Relaxed surfaces of ZrNNb13 (P4/nmm)

Miller indices refer to the conventional cell with roughly a = 3.3 Å, c = 47.5 Å. A slab's termination, or an adsorbate's site, needn't be the most stable one. Unless it was free, the lattice is the bulk crystal's, which may come from another functional.

A (001) slab (2 N, 26 Nb and 2 Zr atoms), relaxed in r2SCAN with the first 23 atoms held:
30
Lattice="3.3057 0 0 0 3.3057 0 0 0 60.4108" pbc="T T F"
Nb 2.479 2.479 12.35
Nb 0.826 0.826 13.975
Nb 2.479 2.479 15.633
Nb 0.826 0.826 17.298
Nb 2.479 2.479 18.937
Nb 0.826 0.826 20.591
Nb 2.479 2.479 22.253
Nb 0.826 0.826 23.891
Nb 2.479 2.479 25.546
Nb 0.826 0.826 27.204
Nb 2.479 2.479 28.841
Nb 0.826 0.826 30.499
Nb 2.479 2.479 32.154
Nb 0.826 0.826 33.792
Nb 2.479 2.479 35.454
Nb 0.826 0.826 37.108
Nb 2.479 2.479 38.747
Nb 0.826 0.826 40.412
Nb 2.479 2.479 42.07
Nb 0.826 0.826 43.695
Nb 2.479 2.479 45.378
Nb 0.826 0.826 47.028
Nb 2.479 2.479 48.545
Nb 0.826 0.826 7.573
Nb 2.479 2.479 9.006
Nb 0.826 0.826 10.649
Zr 0.826 0.826 50.565
N 2.479 2.479 50.752
Zr 2.479 2.479 52.805
N 0.826 0.826 52.926

A (001) slab (2 N, 26 Nb and 2 Zr atoms), relaxed in r2SCAN:
30
Lattice="3.3057 0 0 0 3.3057 0 0 0 60.3437" pbc="T T F"
N 0.826 0.826 7.452
Zr 2.479 2.479 7.665
Nb 0.826 0.826 9.663
Nb 2.479 2.479 11.162
Nb 0.826 0.826 12.818
Nb 2.479 2.479 14.491
Nb 0.826 0.826 16.116
Nb 2.479 2.479 17.78
Nb 0.826 0.826 19.437
Nb 2.479 2.479 21.081
Nb 0.826 0.826 22.736
Nb 2.479 2.479 24.394
Nb 0.826 0.826 26.038
Nb 2.479 2.479 27.694
Nb 0.826 0.826 29.349
Nb 2.479 2.479 30.995
Nb 0.826 0.826 32.65
Nb 2.479 2.479 34.305
Nb 0.826 0.826 35.95
Nb 2.479 2.479 37.608
Nb 0.826 0.826 39.262
Nb 2.479 2.479 40.907
Nb 0.826 0.826 42.564
Nb 2.479 2.479 44.228
Nb 0.826 0.826 45.853
Nb 2.479 2.479 47.526
Nb 0.826 0.826 49.182
Nb 2.479 2.479 50.681
Zr 0.826 0.826 52.679
N 2.479 2.479 52.892

A (110) slab (10 N, 130 Nb and 10 Zr atoms), relaxed in r2SCAN:
150
Lattice="4.6749 0 0 0 47.5378 0 0 0 24.3499" pbc="T T F"
N 0 1.092 7.511
Nb 2.337 4.783 7.518
Nb 0 42.754 7.518
N 2.337 46.446 7.511
Nb 0 3.198 7.567
Nb 0 6.409 7.607
Nb 2.337 8.123 7.593
Nb 0 9.711 7.595
Nb 2.337 11.39 7.618
Nb 0 13.043 7.605
Nb 2.337 14.67 7.608
Nb 0 16.347 7.618
Nb 2.337 17.988 7.611
Nb 0 19.638 7.613
Nb 2.337 21.294 7.617
Nb 0 22.941 7.613
Nb 2.337 24.597 7.613
Nb 0 26.243 7.617
Nb 2.337 27.9 7.613
Nb 0 29.55 7.611
Nb 2.337 31.19 7.618
Nb 0 32.867 7.608
Nb 2.337 34.495 7.605
Nb 0 36.148 7.618
Nb 2.337 37.826 7.595
Nb 0 39.415 7.593
Nb 2.337 41.129 7.607
Nb 2.337 44.339 7.567
Zr 2.337 1.084 7.682
Zr 0 46.454 7.682
Nb 2.337 3.269 9.786
Nb 0 4.788 9.846
Nb 2.337 6.419 9.83
Nb 0 8.096 9.836
Nb 2.337 9.729 9.837
Nb 0 11.379 9.833
Nb 2.337 13.045 9.84
Nb 0 14.685 9.838
Nb 2.337 16.335 9.839
Nb 0 17.993 9.843
Nb 2.337 19.637 9.843
Nb 0 21.291 9.84
Nb 2.337 22.946 9.84
Nb 0 24.592 9.84
Nb 2.337 26.247 9.84
Nb 0 27.901 9.843
Nb 2.337 29.545 9.843
Nb 0 31.202 9.839
Nb 2.337 32.852 9.838
Nb 0 34.493 9.84
Nb 2.337 36.159 9.833
Nb 0 37.808 9.837
Nb 2.337 39.442 9.836
Nb 0 41.119 9.83
Nb 2.337 42.749 9.846
Nb 0 44.268 9.786
N 2.337 1.05 9.866
Zr 0 1.205 9.9
Zr 2.337 46.333 9.9
N 0 46.488 9.866
N 0 1.073 12.175
Zr 2.337 1.158 12.175
Nb 0 3.278 12.175
Nb 2.337 4.765 12.175
Nb 0 6.427 12.175
Nb 2.337 8.13 12.175
Nb 0 9.729 12.175
Nb 2.337 11.378 12.175
Nb 0 13.04 12.175
Nb 2.337 14.681 12.175
Nb 0 16.339 12.175
Nb 2.337 17.992 12.175
Nb 0 19.638 12.175
Nb 2.337 21.292 12.175
Nb 0 22.946 12.175
Nb 2.337 24.592 12.175
Nb 0 26.245 12.175
Nb 2.337 27.899 12.175
Nb 0 29.546 12.175
Nb 2.337 31.199 12.175
Nb 0 32.857 12.175
Nb 2.337 34.498 12.175
Nb 0 36.16 12.175
Nb 2.337 37.809 12.175
Nb 0 39.408 12.175
Nb 2.337 41.111 12.175
Nb 0 42.772 12.175
Nb 2.337 44.26 12.175
Zr 0 46.38 12.175
N 2.337 46.465 12.175
N 2.337 1.05 14.484
Zr 0 1.205 14.45
Nb 0 4.788 14.504
Nb 2.337 6.419 14.52
Nb 0 8.096 14.514
Nb 2.337 9.729 14.513
Nb 0 11.379 14.517
Nb 2.337 13.045 14.51
Nb 0 14.685 14.511
Nb 2.337 16.335 14.511
Nb 0 17.993 14.507
Nb 2.337 19.637 14.507
Nb 0 21.291 14.51
Nb 2.337 22.946 14.51
Nb 0 24.592 14.51
Nb 2.337 26.247 14.51
Nb 0 27.901 14.507
Nb 2.337 29.545 14.507
Nb 0 31.202 14.511
Nb 2.337 32.852 14.511
Nb 0 34.493 14.51
Nb 2.337 36.159 14.517
Nb 0 37.808 14.513
Nb 2.337 39.442 14.514
Nb 0 41.119 14.52
Nb 2.337 42.749 14.504
Zr 2.337 46.333 14.45
N 0 46.488 14.484
Nb 2.337 3.269 14.563
Nb 0 44.268 14.563
Zr 2.337 1.084 16.668
Nb 0 6.409 16.743
Nb 2.337 11.39 16.732
Nb 0 13.043 16.745
Nb 2.337 14.67 16.742
Nb 0 16.347 16.731
Nb 2.337 17.988 16.739
Nb 0 19.638 16.737
Nb 2.337 21.294 16.733
Nb 0 22.941 16.737
Nb 2.337 24.597 16.737
Nb 0 26.243 16.733
Nb 2.337 27.9 16.737
Nb 0 29.55 16.739
Nb 2.337 31.19 16.731
Nb 0 32.867 16.742
Nb 2.337 34.495 16.745
Nb 0 36.148 16.732
Nb 2.337 41.129 16.743
Zr 0 46.454 16.668
N 0 1.092 16.839
Nb 0 3.198 16.783
Nb 2.337 4.783 16.832
Nb 2.337 8.123 16.757
Nb 0 9.711 16.755
Nb 2.337 37.826 16.755
Nb 0 39.415 16.757
Nb 0 42.754 16.832
Nb 2.337 44.339 16.783
N 2.337 46.446 16.839
